Relaxed surfaces of MgTe2O5 (Pbcn)

Miller indices refer to the conventional cell with roughly a = 7.2 Å, b = 10.7 Å, c = 6.0 Å. A slab's termination, or an adsorbate's site, needn't be the most stable one. Unless it was free, the lattice is the bulk crystal's, which may come from another functional.

A (001) slab with H2O added as an adsorbate (H2Mg8O41Te16), relaxed in r2SCAN with the first 20 atoms held:
67
Lattice="7.2907 0 0 0 10.699 0 0 0 26.1883" pbc="T T F"
Te 1.141 3.841 6.006
Te 2.492 9.189 6.007
O 2.663 4.742 6.446
O 0.969 10.091 6.442
O 1.294 2.261 6.986
O 2.338 7.611 6.99
O 7.121 4.657 7.137
O 3.8 10.007 7.14
Mg 7.24 0.685 7.581
Mg 3.687 6.035 7.583
O 5.826 2.113 7.813
O 5.101 7.463 7.81
O 4.721 4.624 8.578
O 6.204 9.975 8.579
Te 6.284 3.636 8.739
Te 4.641 8.985 8.738
Te 2.707 1.65 8.903
Te 0.928 6.996 8.905
O 1.103 0.758 9.249
O 2.536 6.11 9.251
O 2.34 3.175 9.912
O 1.294 8.516 9.923
O 3.678 0.7 10.361
Mg 3.672 4.729 10.372
O 7.245 6.057 10.359
Mg 7.257 10.075 10.366
O 5.099 3.175 10.753
O 5.819 8.526 10.764
O 6.234 0.728 11.537
O 4.704 6.065 11.56
Te 4.661 1.677 11.787
Te 6.269 7.031 11.802
Te 1.008 3.689 11.893
Te 2.619 9.003 11.907
O 2.587 4.63 12.149
O 1.056 9.967 12.142
O 1.459 2.161 12.879
O 2.17 7.514 12.968
Mg 0.026 0.632 13.302
O 0.036 4.645 13.339
O 3.606 9.983 13.327
Mg 3.636 5.943 13.353
O 5.99 2.191 13.782
O 4.953 7.533 13.761
O 6.19 9.949 14.417
O 4.749 4.604 14.489
Te 6.351 3.708 14.809
Te 4.594 9.055 14.779
Te 2.659 1.706 14.857
Te 1.05 7.089 14.947
O 1.1 0.715 15.051
O 2.602 6.099 15.136
O 2.171 3.234 15.732
O 1.514 8.631 15.834
Mg 0.074 10.053 16.078
Mg 3.57 4.645 16.222
O 3.514 0.7 16.48
O 4.954 3.105 16.715
O 0.284 6.113 16.686
O 6.074 8.492 16.696
O 6.337 0.642 17.215
O 4.728 6.048 17.263
H 1.578 5.28 17.593
Te 4.789 1.503 17.655
Te 6.222 6.964 17.745
O 2.42 4.949 17.972
H 2.905 5.736 18.254

A (001) slab with NH3 added as an adsorbate (H3Mg8NO40Te16), relaxed in r2SCAN with the first 20 atoms held:
68
Lattice="7.2907 0 0 0 10.699 0 0 0 26.1883" pbc="T T F"
Te 1.141 3.841 6.006
Te 2.492 9.189 6.007
O 2.663 4.742 6.446
O 0.969 10.091 6.442
O 1.294 2.261 6.986
O 2.338 7.611 6.99
O 7.121 4.657 7.137
O 3.8 10.007 7.14
Mg 7.24 0.685 7.581
Mg 3.687 6.035 7.583
O 5.826 2.113 7.813
O 5.101 7.463 7.81
O 4.721 4.624 8.578
O 6.204 9.975 8.579
Te 6.284 3.636 8.739
Te 4.641 8.985 8.738
Te 2.707 1.65 8.903
Te 0.928 6.996 8.905
O 1.103 0.758 9.249
O 2.536 6.11 9.251
O 2.341 3.174 9.916
O 1.294 8.517 9.92
O 3.68 0.701 10.356
Mg 3.673 4.731 10.375
O 7.246 6.057 10.361
Mg 7.256 10.074 10.367
O 5.1 3.177 10.754
O 5.82 8.523 10.763
O 6.232 0.726 11.534
O 4.707 6.061 11.568
Te 4.661 1.677 11.787
Te 6.272 7.03 11.804
Te 1.008 3.688 11.894
Te 2.624 9.006 11.894
O 1.055 9.963 12.142
O 2.585 4.63 12.154
O 1.458 2.158 12.879
O 2.195 7.518 12.957
Mg 0.023 0.629 13.298
O 0.018 4.649 13.332
O 3.616 9.985 13.31
Mg 3.63 5.951 13.359
O 5.985 2.193 13.778
O 4.963 7.524 13.781
O 6.183 9.954 14.421
O 4.736 4.6 14.523
Te 2.662 1.699 14.848
Te 6.347 3.71 14.809
Te 4.586 9.056 14.777
O 1.105 0.705 15.048
Te 1.034 7.088 14.95
O 2.582 6.092 15.146
O 2.175 3.219 15.728
O 1.489 8.62 15.864
Mg 0.071 10.049 16.076
Mg 3.562 4.671 16.262
O 3.525 0.7 16.486
O 0.217 6.115 16.619
O 4.986 3.096 16.741
O 6.029 8.522 16.704
O 6.369 0.638 17.247
O 4.701 6.055 17.28
Te 4.808 1.49 17.66
H 1.53 5.156 17.7
Te 6.195 6.974 17.721
N 2.33 4.643 18.071
H 1.989 3.73 18.341
H 2.683 5.132 18.883

A (001) slab with NH3 added as an adsorbate (H3Mg8NO40Te16), relaxed in r2SCAN with the first 20 atoms held:
68
Lattice="7.2907 0 0 0 10.699 0 0 0 26.1883" pbc="T T F"
Te 1.141 3.841 6.006
Te 2.492 9.189 6.007
O 2.663 4.742 6.446
O 0.969 10.091 6.442
O 1.294 2.261 6.986
O 2.338 7.611 6.99
O 7.121 4.657 7.137
O 3.8 10.007 7.14
Mg 7.24 0.685 7.581
Mg 3.687 6.035 7.583
O 5.826 2.113 7.813
O 5.101 7.463 7.81
O 4.721 4.624 8.578
O 6.204 9.975 8.579
Te 6.284 3.636 8.739
Te 4.641 8.985 8.738
Te 2.707 1.65 8.903
Te 0.928 6.996 8.905
O 1.103 0.758 9.249
O 2.536 6.11 9.251
O 2.343 3.174 9.913
O 1.295 8.518 9.918
O 3.681 0.701 10.361
Mg 3.674 4.735 10.373
O 7.248 6.057 10.362
Mg 7.26 10.072 10.365
O 5.101 3.178 10.75
O 5.821 8.526 10.765
O 6.241 0.734 11.534
O 4.706 6.065 11.566
Te 4.665 1.678 11.782
Te 6.27 7.033 11.807
Te 1.007 3.694 11.888
Te 2.62 8.999 11.907
O 2.584 4.635 12.148
O 1.057 9.966 12.141
O 1.463 2.167 12.881
O 2.176 7.515 12.972
Mg 0.025 0.631 13.301
O 0.028 4.651 13.326
O 3.611 9.988 13.319
Mg 3.633 5.946 13.365
O 5.999 2.193 13.793
O 4.959 7.535 13.761
O 6.184 9.963 14.418
O 4.737 4.595 14.494
Te 2.665 1.714 14.824
Te 6.35 3.72 14.806
Te 4.592 9.059 14.778
O 1.118 0.711 15.04
Te 1.048 7.087 14.969
O 2.602 6.097 15.154
O 2.182 3.222 15.733
O 1.516 8.642 15.831
Mg 0.083 10.055 16.068
Mg 3.572 4.663 16.261
O 3.565 0.689 16.444
O 4.985 3.109 16.73
O 0.288 6.159 16.701
O 6.061 8.529 16.699
O 6.399 0.664 17.233
O 4.74 6.053 17.235
Te 4.82 1.489 17.635
Te 6.204 6.992 17.738
H 1.579 5.204 17.769
N 2.376 4.655 18.095
H 2.016 3.746 18.359
H 2.778 5.109 18.904
